Relaxed structures from a DFT study of gaseous HfH2Cl2; name: dichlorodihydridohafnium

They can include metastable forms and fragments. An ion may have rearranged or come apart. Learned potentials proposed many of the starting structures.

The neutral form of HfH2Cl2 (2 Cl, 2 H and 1 Hf atoms, singlet), relaxed in ωB97X-D3(BJ):
5
pbc="F F F"
Hf -0.034 0.051 0.007
H -0.184 1.426 -1.201
H -1.064 0.476 1.466
Cl 2.179 -0.082 0.689
Cl -0.898 -1.871 -0.961

The cation of HfH2Cl2 (2 Cl, 2 H and 1 Hf atoms, charge +1, doublet), relaxed in ωB97X-D3(BJ):
5
pbc="F F F"
Hf -0.311 0.476 -0.023
H 0.734 -1.533 -0.599
H 0.474 -1.377 -1.302
Cl 1.148 2.101 0.52
Cl -2.045 0.334 1.405

The anion of HfH2Cl2 (2 Cl, 2 H and 1 Hf atoms, charge -1, doublet), relaxed in ωB97X-D3(BJ):
5
pbc="F F F"
Hf 0.008 -0.01 -0.002
H 0.004 1.232 -1.438
H -0.957 0.168 1.624
Cl 2.248 0.387 0.849
Cl -1.303 -1.777 -1.034
